Relaxed crystal structures

Sr2SbF (P42/mmc), relaxed in r2SCAN:
{"group": "P4_2/mmc", "cell": {"a": 4.786, "c": 10.649}, "sites": [["Sr", "2c", 0, 0.5, 0], ["Sr", "2e", 0, 0, 0.25], ["Sb", "2f", 0.5, 0.5, 0.25], ["F", "2a", 0, 0, 0]]}

Sr2SbF (P21/c), relaxed in r2SCAN:
{"group": "P2_1/c", "cell": {"a": 7.666, "b": 8.403, "c": 7.527, "beta": 101.79}, "sites": [["Sb", "4e", 0.299, 0.0613, 0.1795], ["F", "4e", 0.1204, 0.6408, 0.0892], ["Sr", "4e", 0.0688, 0.3882, 0.2383], ["Sr", "4e", 0.5928, 0.2287, 0.4968]]}

Sr2SbF (P4/nmm), relaxed in r2SCAN:
{"group": "P4/nmm", "origin": 2, "cell": {"a": 4.895, "c": 9.239}, "sites": [["Sb", "2c", 0.25, 0.25, 0.7782], ["F", "2c", 0.25, 0.25, 0.4148], ["Sr", "2c", 0.25, 0.25, 0.1446], ["Sr", "2b", 0.75, 0.25, 0.5]]}

Sr2SbF (I-42d), relaxed in r2SCAN:
{"group": "I-42d", "cell": {"a": 7.595, "c": 8.044}, "sites": [["F", "4a", 0, 0, 0], ["Sb", "4b", 0, 0, 0.5], ["Sr", "8d", 0.1715, 0.25, 0.125]]}

Sr2OTe (I-42d), relaxed in r2SCAN:
{"group": "I-42d", "cell": {"a": 7.353, "c": 8.518}, "sites": [["O", "4a", 0, 0, 0], ["Te", "4b", 0, 0, 0.5], ["Sr", "8d", 0.152, 0.25, 0.125]]}

Sr2SbF (R-3m), relaxed in r2SCAN:
{"group": "R-3m", "cell": {"a": 4.717, "c": 17.942}, "sites": [["Sb", "3a", 0, 0, 0], ["F", "3b", 0, 0, 0.5], ["Sr", "6c", 0, 0, 0.2397]]}

Sr2SbF (Cmcm), relaxed in r2SCAN:
{"group": "Cmcm", "cell": {"a": 4.576, "b": 14.123, "c": 7.157}, "sites": [["Sr", "4a", 0, 0, 0], ["Sr", "4c", 0, 0.2986, 0.25], ["Sb", "4c", 0, 0.6226, 0.25], ["F", "4c", 0, 0.8835, 0.25]]}

Sr2OTe (Cmcm), relaxed in r2SCAN:
{"group": "Cmcm", "cell": {"a": 4.277, "b": 14.78, "c": 7.22}, "sites": [["Sr", "4a", 0, 0, 0], ["Sr", "4c", 0, 0.3138, 0.25], ["Te", "4c", 0, 0.6301, 0.25], ["O", "4c", 0, 0.8928, 0.25]]}

Sr2SbF (Cmce), relaxed in r2SCAN:
{"group": "Cmce", "cell": {"a": 7.199, "b": 14.393, "c": 9.351}, "sites": [["Sb", "8f", 0, 0.3281, 0.0576], ["F", "8f", 0, 0.0577, 0.1403], ["Sr", "8f", 0, 0.1145, 0.8884], ["Sr", "8e", 0.25, 0.1551, 0.25]]}

Sr2SbF (C2/m), relaxed in r2SCAN:
{"group": "C2/m", "cell": {"a": 13.348, "b": 4.345, "c": 8.936, "beta": 117.05}, "sites": [["F", "4i", 0.2511, 0, 0.8888], ["Sr", "4i", 0.1319, 0, 0.0226], ["Sr", "4i", 0.1515, 0, 0.5827], ["Sb", "4i", 0.5499, 0, 0.2778]]}

Ba2OTe (Cmcm), relaxed in r2SCAN:
{"group": "Cmcm", "cell": {"a": 4.519, "b": 15.628, "c": 7.654}, "sites": [["Ba", "4a", 0, 0, 0], ["Ba", "4c", 0, 0.3113, 0.25], ["Te", "4c", 0, 0.6282, 0.25], ["O", "4c", 0, 0.8907, 0.25]]}
